Relaxed crystal structures

Cs2Cu2ZrSe4 (C222), relaxed in r2SCAN+rVV10:
{"group": "C222", "cell": {"a": 5.918, "b": 14.403, "c": 5.922}, "sites": [["Cs", "4k", 0.25, 0.25, 0.2579], ["Cu", "2a", 0, 0, 0], ["Cu", "2c", 0.5, 0, 0.5], ["Zr", "2b", 0, 0.5, 0], ["Se", "8l", 0.246, 0.0952, 0.7469]]}

Cs2Li2TiSe4 (P42/mcm), relaxed in r2SCAN+rVV10:
{"group": "P4_2/mcm", "cell": {"a": 6.203, "c": 13.871}, "sites": [["Cs", "4i", 0.2685, 0.2685, 0], ["Li", "4e", 0, 0.5, 0.25], ["Ti", "2b", 0, 0, 0.25], ["Se", "8o", 0.225, 0.225, 0.3464]]}

Cs2TiAl2As4 (P42/mcm), relaxed in r2SCAN+rVV10:
{"group": "P4_2/mcm", "cell": {"a": 5.871, "c": 14.983}, "sites": [["Cs", "4i", 0.2575, 0.2575, 0], ["Al", "4e", 0, 0.5, 0.25], ["Ti", "2b", 0, 0, 0.25], ["As", "8o", 0.2413, 0.2413, 0.3445]]}

Cs2ZnSi2As4 (P42/mcm), relaxed in r2SCAN+rVV10:
{"group": "P4_2/mcm", "cell": {"a": 5.576, "c": 15.245}, "sites": [["Cs", "4i", 0.2462, 0.2462, 0], ["Si", "4e", 0, 0.5, 0.25], ["Zn", "2b", 0, 0, 0.25], ["As", "8o", 0.256, 0.256, 0.3447]]}

Cs2Al2SiAs4 (Ibam), relaxed in r2SCAN+rVV10:
{"group": "Ibam", "cell": {"a": 5.894, "b": 11.418, "c": 15.01}, "sites": [["Cs", "8j", 0.2253, 0.1234, 0], ["Al", "8g", 0, 0.2262, 0.25], ["Si", "4b", 0.5, 0, 0.25], ["As", "16k", 0.2128, 0.3727, 0.1564]]}

Cs2Al2SiAs4 (P42/mcm), relaxed in r2SCAN+rVV10:
{"group": "P4_2/mcm", "cell": {"a": 5.915, "c": 14.583}, "sites": [["Cs", "4i", 0.2568, 0.2568, 0], ["Al", "4e", 0, 0.5, 0.25], ["Si", "2b", 0, 0, 0.25], ["As", "8o", 0.2333, 0.2333, 0.3424]]}

Cs2VAl2As4 (P42/mcm), relaxed in r2SCAN+rVV10:
{"group": "P4_2/mcm", "cell": {"a": 5.829, "c": 14.926}, "sites": [["Cs", "4i", 0.2576, 0.2576, 0], ["Al", "4e", 0, 0.5, 0.25], ["V", "2b", 0, 0, 0.25], ["As", "8o", 0.2377, 0.2377, 0.344]]}

Cs2Ti2BeAs4 (P42/mcm), relaxed in r2SCAN+rVV10:
{"group": "P4_2/mcm", "cell": {"a": 5.714, "c": 15.233}, "sites": [["Cs", "4i", 0.2585, 0.2585, 0], ["Ti", "4e", 0, 0.5, 0.25], ["Be", "2b", 0, 0, 0.25], ["As", "8o", 0.2329, 0.2329, 0.3415]]}

Cs2MgBe2Se4 (P42/mcm), relaxed in r2SCAN+rVV10:
{"group": "P4_2/mcm", "cell": {"a": 5.658, "c": 14.466}, "sites": [["Cs", "4i", 0.2483, 0.2483, 0], ["Be", "4e", 0, 0.5, 0.25], ["Mg", "2b", 0, 0, 0.25], ["Se", "8o", 0.2618, 0.2618, 0.3386]]}

Cs2HfAl2As4 (P42/mcm), relaxed in r2SCAN+rVV10:
{"group": "P4_2/mcm", "cell": {"a": 5.976, "c": 14.981}, "sites": [["Cs", "4i", 0.2565, 0.2565, 0], ["Al", "4e", 0, 0.5, 0.25], ["Hf", "2b", 0, 0, 0.25], ["As", "8o", 0.2501, 0.2501, 0.3456]]}

Cs2TiGa2As4 (P42/mcm), relaxed in r2SCAN+rVV10:
{"group": "P4_2/mcm", "cell": {"a": 5.814, "c": 15.07}, "sites": [["Cs", "4i", 0.2572, 0.2572, 0], ["Ga", "4e", 0, 0.5, 0.25], ["Ti", "2b", 0, 0, 0.25], ["As", "8o", 0.2415, 0.2415, 0.3462]]}

Cs2WZn2As4 (P42/mcm), relaxed in r2SCAN+rVV10:
{"group": "P4_2/mcm", "cell": {"a": 5.813, "c": 14.85}, "sites": [["Cs", "4i", 0.2571, 0.2571, 0], ["Zn", "4e", 0, 0.5, 0.25], ["W", "2b", 0, 0, 0.25], ["As", "8o", 0.2372, 0.2372, 0.3455]]}

Cs2TiGa2As4 (P42/mcm), relaxed in r2SCAN:
{"group": "P4_2/mcm", "cell": {"a": 5.855, "c": 15.241}, "sites": [["Cs", "4i", 0.2566, 0.2566, 0], ["Ga", "4e", 0, 0.5, 0.25], ["Ti", "2b", 0, 0, 0.25], ["As", "8o", 0.2405, 0.2405, 0.3449]]}
